Relaxed structures: amorphous SiO2/HfO2 with an oxide layer of 75% Te and 25% B

Each slab has the added oxide between SiO2 below and HfO2 above. Learned potentials melted, quenched and relaxed it. DFT then relaxed only its middle, for up to 12 steps.

A slab (B2Hf24O111Si24Te6), relaxed in r2SCAN:
167
Lattice="10.5 0 0 0 10.5 0 0 0 30" pbc="T T F"
O 4.682 3.587 5.372
O 5.248 6.187 5.449
O 3.889 1.062 5.456
O 7.399 4.626 5.484
O 4.439 8.883 5.546
O 2.062 2.992 5.808
O 0.279 1.008 5.888
Si 5.783 4.693 5.867
Si 3.622 2.554 6.095
O 9.86 3.636 6.06
O 8.658 9.953 6.144
O 9.553 6.292 6.218
Si 5.192 7.603 6.244
Si 4.602 10.347 6.253
O 6.201 0.14 6.42
Si 0.587 2.57 6.38
Si 8.778 4.847 6.384
O 6.732 8.081 6.521
O 0.325 8.695 6.655
Si 10.162 10.208 6.686
Si 7.301 9.563 6.923
Si 10.303 7.266 7.309
O 5.727 4.439 7.459
O 4.367 7.405 7.614
O 3.867 2.398 7.714
O 4.069 10.345 7.798
O 8.222 4.952 7.931
O 1.017 6.368 7.925
O 0.714 2.523 7.996
O 10.142 0.188 8.24
O 7.586 9.566 8.526
Si 6.739 4.906 8.617
O 9.318 7.638 8.553
Si 4.22 1.172 8.74
Si 10.347 1.604 9.007
Si 4.479 6.776 9.087
O 3.238 5.715 9.227
O 5.984 6.19 9.222
O 8.937 2.348 9.296
O 5.693 1.34 9.434
Si 1.637 5.961 9.372
Si 8.504 8.649 9.515
O 6.861 3.909 9.852
O 3.195 1.061 9.979
O 0.956 4.648 10.09
O 4.316 7.838 10.27
O 0.583 1.405 10.4
Si 8.145 3.157 10.448
O 1.32 7.211 10.364
O 9.471 9.484 10.535
O 7.535 7.86 10.568
Si 6.148 1.176 11.002
O 9.073 4.271 11.186
O 6.524 10.144 11.251
O 7.435 2.073 11.427
Si 0.169 4.466 11.519
Si 3.467 0.768 11.566
Si 4.097 8.188 11.844
Si 6.957 8.713 11.833
O 3.618 9.705 11.798
O 4.859 1.538 11.931
Si 0.703 1.549 11.998
Si 1.309 7.185 11.995
Si 9.709 9.454 12.156
O 2.227 1.28 12.439
O 0.476 3.113 12.365
O 0.574 5.769 12.406
O 2.882 7.267 12.44
O 5.624 8.029 12.489
O 0.394 8.409 12.517
O 10.175 0.451 12.629
O 8.261 8.986 12.81
Te 6.815 4.681 13.752
O 7.768 6.232 14.467
O 3.463 9.318 14.502
O 7.661 3.298 14.632
O 5.282 4.94 14.712
O 5.244 7.439 15.724
Te 7.534 7.668 15.744
O 9.454 7.839 15.783
Te 4.485 9.243 15.964
O 1.135 8.219 16.49
O 3.934 3.746 16.573
B 0.011 7.404 16.565
Hf 5.112 5.438 16.745
Te 2.47 2.704 16.818
Te 8.058 2.904 16.828
O 6.708 4.08 17.142
O 3.382 1.147 17.221
O 7.125 1.326 17.173
O 7.114 6.583 17.214
O 3.491 6.258 17.404
O 10.447 6.332 17.352
O 3.244 8.915 17.414
B 2.021 8.312 17.512
O 2.139 2.848 18.707
O 1.67 7.949 18.813
O 8.52 2.666 18.87
O 5.277 5.2 19.032
O 5.25 2.452 19.118
O 8.727 7.791 19.099
O 5.274 10.435 19.133
O 8.756 0.053 19.216
O 8.749 5.269 19.229
O 5.333 7.69 19.151
O 1.742 0.17 19.311
Te 10.447 1.125 19.317
Hf 6.909 1.25 19.347
Hf 3.64 1.209 19.384
O 1.739 5.437 19.363
Hf 3.583 6.48 19.357
Hf 10.428 6.481 19.368
Hf 7.064 6.568 19.422
O 0.056 2.637 20.57
Hf 5.264 3.82 20.62
Hf 1.812 3.933 20.638
Hf 8.7 3.874 20.626
Hf 5.273 9.067 20.645
Hf 1.789 9.113 20.662
Hf 8.727 9.066 20.663
O 0.076 7.978 20.84
O 3.428 7.959 20.803
O 3.443 2.661 20.853
O 7.02 2.656 20.887
O 10.459 0.043 21.021
O 7.037 7.92 20.97
O 10.464 5.128 21.118
O 3.587 5.184 21.072
O 6.97 5.202 21.062
O 6.993 10.447 21.061
O 3.556 10.453 21.089
O 1.755 4.068 22.762
O 5.254 4.068 22.761
O 8.749 4.07 22.764
O 1.764 9.318 22.758
O 5.266 9.318 22.763
O 8.76 9.32 22.759
O 1.757 1.347 22.952
O 5.258 1.346 22.959
O 8.757 1.35 22.955
O 1.758 6.597 22.956
O 5.261 6.597 22.958
O 8.759 6.597 22.957
Hf 0.007 0.235 23.238
Hf 3.508 0.233 23.242
Hf 7.008 0.233 23.245
Hf 0.007 5.484 23.244
Hf 3.508 5.484 23.243
Hf 7.008 5.482 23.246
Hf 1.755 2.819 24.345
Hf 5.255 2.821 24.347
Hf 8.755 2.82 24.349
Hf 1.761 8.071 24.344
Hf 5.263 8.07 24.348
Hf 8.761 8.071 24.345
O 0 4.115 24.718
O 3.503 4.118 24.719
O 6.998 4.115 24.722
O 0.011 9.366 24.711
O 3.513 9.369 24.719
O 7.014 9.367 24.721
O 0.007 1.672 24.769
O 3.502 1.675 24.767
O 7.006 1.673 24.773
O 0.012 6.924 24.772
O 3.51 6.927 24.767
O 7.012 6.923 24.773

A slab (B2Hf24O111Si24Te6), relaxed in r2SCAN:
167
Lattice="10.5 0 0 0 10.5 0 0 0 30" pbc="T T F"
O 6.951 3.549 5.332
O 6.337 0.711 5.402
O 4.456 2.57 5.703
O 8.089 6.135 5.658
O 9.718 8.455 5.715
Si 6.037 2.273 5.844
O 7.079 8.586 5.884
O 1.895 8.942 5.866
O 0.237 0.528 6.009
Si 8.378 7.651 6.25
O 2.039 2.406 6.339
Si 7.242 4.876 6.305
Si 0.393 9.435 6.308
Si 6.135 9.835 6.323
O 3.613 6.975 6.394
O 4.548 9.423 6.374
O 5.799 5.492 6.698
Si 3.227 8.515 6.721
O 9.952 2.892 6.83
Si 0.662 1.818 6.915
Si 3.451 2.865 6.958
O 3.433 4.455 7.241
Si 4.321 5.8 7.264
O 6.229 2.314 7.441
O 8.01 4.345 7.649
O 8.595 7.397 7.837
O 6.647 10.227 7.821
O 0.296 9.447 7.921
Si 8.977 3.139 8.113
O 2.76 8.645 8.295
Si 6.831 1.205 8.442
O 3.767 2.085 8.376
O 0.946 1.65 8.526
O 8.358 1.677 8.544
O 4.397 6.359 8.761
Si 1.286 8.733 8.983
O 0.512 7.299 9.159
O 9.876 3.451 9.42
Si 9.335 7.356 9.369
O 5.899 1.35 9.771
Si 0.722 2.608 9.818
Si 4.339 1.854 9.852
O 1.8 3.766 10.115
O 8.879 8.724 10.137
Si 4.585 6.485 10.32
O 8.979 6.072 10.377
O 1.435 9.524 10.404
O 3.41 0.742 10.523
O 4.291 3.245 10.682
O 4.788 8.029 10.694
O 3.258 5.758 10.885
O 0.877 1.56 11.032
O 5.838 5.67 10.971
Si 3.009 4.177 11.096
Si 1.971 0.36 11.186
O 8.825 0.643 11.466
O 6.781 9.591 11.529
Te 7.903 2.305 11.638
Si 8.433 9.477 11.562
O 9.295 3.635 11.892
Si 9.099 5.306 11.852
Si 5.539 8.677 11.995
Si 6.175 5.883 12.561
O 2.768 4.033 12.69
O 7.706 5.41 12.712
O 10.401 5.825 12.66
O 4.377 9.435 12.742
O 2.248 0.262 12.769
O 9.019 8.766 12.828
O 6.095 7.449 12.896
O 7.319 2.112 13.359
O 2.738 6.628 13.394
O 5.033 5.153 13.473
Si 3.407 5.153 13.705
Te 0.878 7.166 13.72
Si 3.604 10.484 13.667
O 4.599 1.161 14.063
O 6.217 9.525 14.802
Hf 6.519 1.026 14.917
O 2.986 9.72 14.972
O 2.967 4.805 15.216
O 0.822 5.953 15.195
O 8.424 0.234 15.336
O 0.378 8.65 15.291
Te 7.956 8.874 15.346
O 7.843 3.257 15.862
B 1.87 5.311 15.942
Te 1.48 9.915 16.126
O 5.836 1.54 16.707
Te 8.604 4.208 17.165
O 1.78 5.167 17.247
O 7.568 8.743 17.197
O 2.228 8.739 17.332
Te 4.47 2.719 17.352
O 3.197 1.326 17.655
O 6.999 5.197 17.685
B 7.085 6.257 18.553
O 8.523 3.032 18.676
O 5.644 2.84 18.891
O 5.959 6.962 18.932
O 3.277 3.52 18.988
O 8.268 6.805 18.965
O 8.576 10.468 19.039
O 0.715 3.341 19.115
O 0.998 10.434 19.099
O 6.012 10.396 19.133
O 0.583 6.843 19.163
O 3.179 6.81 19.154
Hf 7.359 8.77 19.226
Hf 1.95 5.171 19.321
Hf 1.895 8.419 19.321
Hf 7.302 1.524 19.427
Hf 1.968 1.752 19.359
O 3.506 8.897 20.431
O 3.525 1.513 20.6
Hf 9.821 3.395 20.634
Hf 9.691 6.719 20.625
Hf 4.689 6.788 20.563
Hf 9.979 10.374 20.584
Hf 4.658 3.494 20.65
O 8.728 4.995 20.745
O 8.786 8.612 20.694
Hf 4.766 10.38 20.694
O 8.736 1.653 20.863
O 3.409 5.094 20.878
O 5.891 5.1 21.006
O 6.028 8.581 21.036
O 0.787 1.604 21.077
O 6.074 1.665 21.096
O 0.743 5.101 21.055
O 0.786 8.684 21.061
O 4.868 3.366 22.725
O 10.119 3.367 22.719
O 4.869 6.866 22.724
O 10.119 6.866 22.72
O 4.867 10.367 22.724
O 10.119 10.366 22.718
O 2.146 3.362 22.918
O 7.395 3.362 22.919
O 2.147 6.862 22.916
O 7.396 6.861 22.92
O 2.146 10.361 22.92
O 7.394 10.362 22.92
Hf 1.034 1.612 23.203
Hf 6.282 1.612 23.208
Hf 1.033 5.111 23.202
Hf 6.282 5.112 23.208
Hf 1.034 8.611 23.203
Hf 6.283 8.611 23.209
Hf 3.618 3.361 24.308
Hf 8.87 3.361 24.305
Hf 3.618 6.86 24.307
Hf 8.871 6.86 24.306
Hf 3.619 10.36 24.309
Hf 8.871 10.361 24.303
O 2.473 1.612 24.73
O 4.915 1.613 24.682
O 7.726 1.612 24.73
O 10.166 1.613 24.675
O 2.473 5.111 24.73
O 4.914 5.114 24.682
O 7.725 5.111 24.733
O 10.166 5.114 24.677
O 2.474 8.611 24.731
O 4.914 8.613 24.681
O 7.726 8.611 24.732
O 10.166 8.615 24.676

A slab (B2Hf24O111Si24Te6), relaxed in r2SCAN:
167
Lattice="10.5 0 0 0 10.5 0 0 0 30" pbc="T T F"
O 7.549 8.555 5.308
O 10.416 8.448 5.444
O 9.002 6.321 5.489
O 5.518 10.246 5.652
O 6.22 2.295 5.839
Si 8.935 7.883 5.849
O 3.552 1.296 5.949
O 8.865 1.651 6.032
O 2.024 6.709 6.101
O 2.268 9.375 6.061
O 0.997 1.225 6.178
O 0.493 4.634 6.247
Si 5.123 1.172 6.329
O 8.237 4.099 6.299
Si 1.264 8.144 6.348
Si 6.49 9.203 6.386
Si 9.44 5.14 6.517
Si 2.34 0.419 6.583
Si 7.66 2.62 6.551
Si 10.136 1.412 7.002
Si 1.809 5.321 6.968
O 5.609 8.139 7.242
O 3.163 4.462 7.27
O 7.305 10.165 7.435
O 8.773 8.165 7.457
O 9.89 0.076 7.881
O 0.75 8.021 7.897
O 5.156 1.197 7.967
O 10.246 2.674 8.031
O 9.471 5.821 7.995
O 2.434 0.303 8.193
O 7.465 2.416 8.155
Si 8.641 9.618 8.159
O 1.423 5.681 8.521
O 5.323 3.706 8.667
Si 4.047 4.688 8.662
O 4.529 6.225 8.673
Si 0.167 6.698 8.693
Si 5.025 7.752 8.718
Si 6.013 2.256 8.864
O 3.753 8.69 9.134
Si 2.838 9.982 9.52
Si 10.3 2.831 9.625
O 8.43 9.433 9.729
O 6.262 7.843 9.776
O 3.295 4.317 10.046
O 1.332 2.552 10.105
O 10.312 7.133 10.172
O 9.297 1.785 10.341
O 9.913 4.285 10.269
O 6.188 1.785 10.393
O 1.475 9.687 10.383
O 3.724 0.433 10.483
Si 7.329 8.678 10.656
Si 2.333 3.474 11.006
O 6.507 9.801 11.435
Si 6.379 0.874 11.736
Si 9.808 7.36 11.686
O 8.245 7.803 11.671
O 1.439 4.477 11.923
Si 10.313 4.468 11.856
Si 1.003 9.895 11.938
Si 3.539 0.927 12.016
Si 9.274 1.668 11.964
O 3.095 2.484 12.018
O 10.342 0.489 12.284
O 9.838 5.904 12.431
O 0.325 8.451 12.366
O 7.762 1.349 12.454
O 9.73 3.123 12.589
O 5.036 0.959 12.66
O 2.372 10.467 12.684
O 3.569 7.403 13.536
Te 2.221 6.731 14.556
O 1.536 8.378 15.344
O 0.889 0.408 15.63
Te 5.009 5.107 15.82
Te 2.477 9.953 15.929
O 6.828 4.121 16.044
O 3.199 6.14 16.058
Te 9.923 1.578 16.273
O 8.459 0.237 16.364
O 4.097 3.599 16.405
O 1.084 3.413 16.696
O 9.257 3.773 16.916
B 0.076 4.206 17.218
Te 8.128 9.076 17.311
Te 7.713 4.998 17.473
O 5.591 5.851 17.459
O 2.475 9.305 17.671
O 2.961 1.127 17.76
Hf 2.816 3.071 17.879
O 10.322 1.427 18.008
O 0.263 5.277 17.969
O 9.81 8.889 18.021
O 6.881 9.632 18.602
B 2.762 10.425 18.619
O 7.019 4.122 18.97
O 4.045 3.821 19.38
O 1.616 0.06 19.522
O 1.607 3.263 19.492
O 3.926 10.117 19.456
O 6.628 7.014 19.68
O 9.356 6.95 19.793
O 4.147 7.033 19.773
O 1.358 7.067 19.766
O 9.569 3.511 19.877
Hf 5.386 5.346 19.923
O 9.516 0.023 20.035
Hf 0.195 5.343 20.03
Hf 0.115 8.697 20.038
Hf 5.418 8.67 19.951
Hf 0.166 1.749 20.068
O 7.031 1.794 20.942
Hf 2.945 3.419 21.22
Hf 8.067 3.475 21.231
Hf 2.741 7.038 21.247
Hf 2.893 0.057 21.297
Hf 8.032 0.155 21.332
Hf 8.014 6.986 21.26
O 6.898 8.949 21.291
O 6.861 5.144 21.356
O 1.717 5.16 21.368
O 1.623 1.73 21.484
O 1.669 8.854 21.462
O 4.119 1.757 21.704
O 4.229 5.194 21.658
O 9.408 5.31 21.723
O 9.433 8.621 21.72
O 4.243 8.795 21.694
O 9.435 1.816 21.784
O 3.034 0.008 23.376
O 8.285 0.006 23.368
O 3.029 3.511 23.378
O 8.282 3.514 23.369
O 3.031 7.008 23.378
O 8.282 7.007 23.368
O 0.312 0.003 23.567
O 5.559 0.005 23.569
O 0.309 3.503 23.57
O 5.556 3.507 23.573
O 0.309 7.002 23.572
O 5.558 7.005 23.574
Hf 4.447 1.755 23.862
Hf 9.699 1.752 23.852
Hf 4.444 5.257 23.863
Hf 9.696 5.253 23.855
Hf 4.447 8.756 23.862
Hf 9.699 8.752 23.853
Hf 1.782 0.002 24.96
Hf 7.035 0.004 24.954
Hf 1.78 3.502 24.962
Hf 7.034 3.506 24.956
Hf 1.781 7.002 24.962
Hf 7.035 7.004 24.957
O 3.077 1.756 25.334
O 8.329 1.758 25.322
O 3.075 5.257 25.337
O 8.328 5.258 25.329
O 3.077 8.755 25.333
O 8.329 8.754 25.325
O 0.635 1.751 25.384
O 5.89 1.755 25.383
O 0.634 5.25 25.385
O 5.887 5.255 25.387
O 0.635 8.754 25.384
O 5.889 8.757 25.384

A slab (B2Hf24O111Si24Te6), relaxed in r2SCAN:
167
Lattice="10.5 0 0 0 10.5 0 0 0 30" pbc="T T F"
O 5.884 4.93 5.377
O 6.747 2.186 5.464
O 7.482 9.965 5.53
O 4.007 6.961 5.662
O 6.456 7.503 5.675
O 4.28 2.982 5.826
O 2.395 1.121 5.946
O 2.08 8.963 5.87
Si 5.82 3.424 6.033
O 1.711 3.65 6.03
O 1.597 6.34 5.999
Si 5.43 6.338 6.105
Si 7.099 0.85 6.33
Si 7.484 8.54 6.341
O 9.919 5.189 6.449
Si 2.645 7.499 6.351
O 8.898 7.745 6.388
Si 2.865 2.581 6.466
Si 1.023 4.974 6.641
Si 1.762 10.338 6.7
O 0.201 0.15 7.03
O 5.765 0.5 7.23
O 8.332 1.097 7.35
Si 9.241 6.435 7.278
O 6.34 3.605 7.574
O 5.428 6.012 7.72
O 7.07 8.876 7.889
O 7.943 5.783 7.97
O 2.886 7.628 7.956
O 3.097 2.569 8.066
O 2.472 10.2 8.144
Si 9.657 0.679 8.16
O 1.308 4.886 8.243
Si 6.574 5.019 8.357
O 10.321 6.966 8.4
Si 6.027 9.979 8.48
Si 3.154 8.936 8.878
O 10.076 2.051 8.954
O 4.735 9.194 9.008
Si 0.536 5.815 9.312
O 9.171 10.221 9.397
Si 3.245 2.618 9.672
O 6.633 0.148 9.778
O 6.435 5.034 9.949
O 4.067 3.973 9.956
O 9.864 4.972 10.06
O 1.759 2.826 10.174
O 2.402 8.9 10.279
Si 0.401 2.044 10.42
Si 8.06 0.211 10.512
O 1.469 6.411 10.489
O 3.87 1.401 10.588
O 8.125 1.832 10.822
O 0.692 0.503 10.938
Si 5.262 4.453 10.894
Si 1.582 9.712 11.416
O 5.906 3.177 11.635
Si 9.763 4.492 11.602
O 10.341 2.971 11.656
Si 7.446 2.798 11.918
O 8.143 9.946 11.919
O 4.743 5.557 11.98
Si 1.071 6.876 11.992
Si 4.035 0.751 12.107
O 8.23 4.23 12.077
O 0.684 8.47 12.057
O 5.436 10.491 12.312
O 2.743 10.276 12.384
O 10.409 5.772 12.465
O 2.382 4.022 12.792
O 2.344 6.797 13.03
O 4.005 1.824 13.335
O 7.401 1.991 13.324
Te 3.47 5.274 13.422
Hf 6.993 10.255 13.531
O 7.558 8.313 14.365
B 3.744 1.625 14.658
O 9.07 4.254 14.848
O 5.466 9.689 14.964
O 2.554 1.262 15.148
O 7.98 0.593 15.192
Hf 7.872 2.683 15.24
Te 9.46 5.983 15.382
O 4.831 1.886 15.519
Te 6.308 8.256 15.798
O 6.441 3.744 15.972
O 0.452 5.43 16.454
O 0.042 10.219 16.658
O 0.877 2.822 16.824
O 8.352 6.26 16.846
Te 1.64 8.073 16.839
Hf 1.667 0.95 16.869
Hf 8.688 0.143 17.044
O 8.614 2.206 17.027
Te 5.058 2.932 17.112
O 7.394 9.139 17.051
O 2.664 9.57 17.063
O 2.984 6.801 17.215
Si 0.507 4.174 17.544
O 3.389 1.662 17.909
O 6.236 1.841 18.059
O 9.631 4.154 18.47
O 6.317 7.198 18.64
O 0.995 7.736 18.645
O 1.547 4.636 18.74
O 6.944 4.367 18.853
Hf 7.939 6.155 18.917
O 1.293 0.923 18.974
O 8.858 0.648 19.06
Hf 8.09 2.604 19.068
Hf 2.807 6.489 19.256
O 8.717 8.127 19.406
Te 3.114 1.446 19.835
O 3.689 8.163 19.775
O 4.128 3.055 19.975
O 4.391 5.743 20.117
O 9.543 5.958 20.336
B 8.202 9.034 20.319
Hf 0.251 4.378 20.407
Hf 5.475 7.621 20.353
Hf 10.445 0.734 20.49
O 9.634 2.659 20.516
Hf 5.683 4.187 20.488
Hf 0.073 7.908 20.507
O 6.918 9.181 20.72
O 6.963 2.656 20.834
O 1.696 2.452 20.873
O 6.845 6.015 20.904
O 1.531 6.169 20.874
O 1.263 9.542 20.902
O 9.265 9.557 21.044
O 0.351 0.794 22.553
O 5.603 0.791 22.555
O 0.347 4.281 22.563
O 5.598 4.281 22.557
O 0.35 7.78 22.552
O 5.601 7.781 22.55
O 2.876 0.784 22.744
O 2.872 7.778 22.741
O 8.123 7.786 22.748
O 8.126 0.788 22.751
O 2.872 4.28 22.757
O 8.123 4.285 22.76
Hf 1.756 2.531 23.043
Hf 7.008 2.535 23.045
Hf 1.755 6.029 23.042
Hf 7.008 6.034 23.039
Hf 1.76 9.532 23.03
Hf 7.01 9.536 23.038
Hf 4.342 0.781 24.134
Hf 9.595 0.785 24.137
Hf 4.343 4.279 24.14
Hf 9.591 4.284 24.146
Hf 4.34 7.779 24.129
Hf 9.592 7.784 24.135
O 0.384 2.531 24.517
O 5.632 2.533 24.514
O 0.382 6.036 24.514
O 5.631 6.033 24.506
O 0.383 9.536 24.497
O 5.631 9.532 24.502
O 3.192 2.527 24.569
O 8.444 2.534 24.573
O 3.193 6.034 24.566
O 8.442 6.039 24.568
O 3.193 9.529 24.555
O 8.444 9.535 24.566

A slab (B2Hf24O111Si24Te6), relaxed in r2SCAN:
167
Lattice="10.5 0 0 0 10.5 0 0 0 30" pbc="T T F"
O 0.84 8.941 5.379
O 9.098 7.178 5.621
O 3.725 9.862 5.642
O 5.346 7.885 5.698
O 6.382 10.398 5.833
O 1.665 0.791 5.946
O 8.989 4.465 5.884
O 8.192 1.866 6.039
O 2.261 3.598 6.11
O 4.191 5.452 6.074
O 6.791 5.821 6.099
Si 2.143 9.735 6.083
Si 9.937 8.491 6.158
O 8.937 9.77 6.248
Si 5.168 9.394 6.266
Si 8.383 5.905 6.368
Si 7.77 0.373 6.547
Si 5.375 6.476 6.497
Si 1.586 2.216 6.708
Si 9.028 3.075 6.735
O 0.037 2.566 6.914
Si 2.922 4.879 6.902
O 1.899 6.135 7.141
O 2.336 8.826 7.444
O 10.449 7.977 7.613
Si 1.474 7.513 7.921
O 5.347 9.317 7.894
O 8.534 5.994 7.993
O 7.542 0.557 8.142
O 2.355 1.893 8.094
O 5.153 6.781 8.094
O 8.458 3.424 8.233
O 3.437 4.273 8.333
Si 5.214 8.133 9.009
Si 2.932 2.97 9.148
Si 8.52 4.809 9.104
O 1.444 7.505 9.54
Si 7.186 10.234 9.526
O 6.711 8.629 9.642
O 4.222 2.364 9.875
O 9.886 5.008 9.98
O 4.122 8.071 10.142
O 6.02 0.557 10.235
O 1.796 3.3 10.22
O 8.535 0.013 10.342
O 7.382 4.566 10.27
O 3.513 0.006 10.796
Si 4.677 1.157 10.825
Si 0.918 8.052 10.976
O 0.086 1.615 11.179
O 0.07 9.407 11.175
Si 9.695 0.262 11.4
Si 3.628 9.018 11.37
Si 1.183 2.75 11.609
Si 10.12 5.333 11.556
O 0.181 6.83 11.714
Si 7.451 4.359 11.911
O 2.228 8.395 11.855
O 0.583 4.182 12.222
O 4.956 1.546 12.35
O 3.852 4.028 12.331
O 8.716 5.29 12.364
O 7.809 2.873 12.518
O 6.074 4.916 12.515
B 4.7 5.061 12.463
O 2.242 2.054 12.615
O 4.135 6.305 12.575
O 4.547 8.862 12.688
O 8.999 0.484 12.867
Si 8.68 1.944 13.569
Te 3.84 2.505 13.631
Si 4.262 7.541 13.585
O 10.085 2.592 13.975
O 0.629 6.07 14.373
O 3.421 0.61 14.502
O 5.5 7.332 14.567
O 2.94 7.676 14.583
O 2.401 3.629 14.803
Te 1.041 7.823 14.757
Hf 0.442 4.131 14.897
O 7.817 1.681 14.964
O 4.454 5.162 15.717
O 9.188 4.393 15.819
O 7.066 5.926 15.941
Si 5.492 6.418 15.906
Te 3.573 10.428 16.238
Te 8.277 0.571 16.495
O 10.068 0.952 16.573
O 0.899 7.766 16.593
Te 3.247 3.97 16.776
O 1.29 4.363 16.843
O 2.132 0.91 16.901
O 5 1 16.906
O 5.118 7.373 17.112
Te 7.915 4.732 17.15
O 7.584 1.613 17.979
O 9.351 5.548 18.16
O 3.556 5.126 18.274
Hf 0.729 0.826 18.446
O 9.87 9.637 18.495
O 9.969 2.516 18.622
O 6.972 6.1 18.647
O 1.914 9.487 18.593
O 7.101 9.49 18.636
O 2.008 2.653 18.679
Hf 0.618 7.976 18.692
O 4.599 9.536 18.666
Hf 5.764 0.695 18.845
Hf 0.549 4.206 18.92
O 1.299 6.1 18.929
Hf 5.837 7.856 18.88
O 5.212 2.779 19.156
B 5.537 3.787 20.037
O 9.552 7.654 20.023
Hf 8.558 2.352 20.106
Hf 2.992 5.965 20.091
Hf 8.37 6.034 20.108
O 4.282 7.528 20.114
Hf 3.174 9.505 20.147
Hf 8.522 9.528 20.095
Hf 3.243 2.489 20.219
O 4.328 0.769 20.348
O 9.618 0.733 20.396
O 9.459 4.276 20.362
O 1.833 0.777 20.478
O 7.069 0.826 20.526
O 6.836 4.033 20.455
O 1.799 4.22 20.62
O 4.432 4.353 20.625
O 7.078 7.762 20.619
O 1.794 7.858 20.573
O 2.933 2.501 22.247
O 8.182 2.512 22.239
O 2.935 6.007 22.246
O 8.185 5.998 22.238
O 2.931 9.503 22.247
O 8.18 9.5 22.238
O 0.408 2.505 22.433
O 5.655 2.505 22.433
O 0.41 6.006 22.438
O 5.658 6.004 22.431
O 0.405 9.505 22.433
O 5.654 9.505 22.434
Hf 1.525 0.755 22.729
Hf 6.771 0.755 22.722
Hf 1.527 4.255 22.729
Hf 6.779 4.254 22.724
Hf 1.527 7.756 22.731
Hf 6.774 7.755 22.721
Hf 4.193 2.503 23.829
Hf 9.44 2.504 23.823
Hf 4.195 6.003 23.827
Hf 9.44 6.002 23.825
Hf 4.19 9.503 23.83
Hf 9.438 9.503 23.822
O 2.899 0.753 24.201
O 8.148 0.756 24.187
O 2.904 4.256 24.199
O 8.151 4.256 24.2
O 2.901 7.756 24.202
O 8.149 7.752 24.191
O 0.088 0.754 24.251
O 5.341 0.754 24.254
O 0.092 4.253 24.253
O 5.346 4.254 24.252
O 0.09 7.756 24.254
O 5.344 7.753 24.25
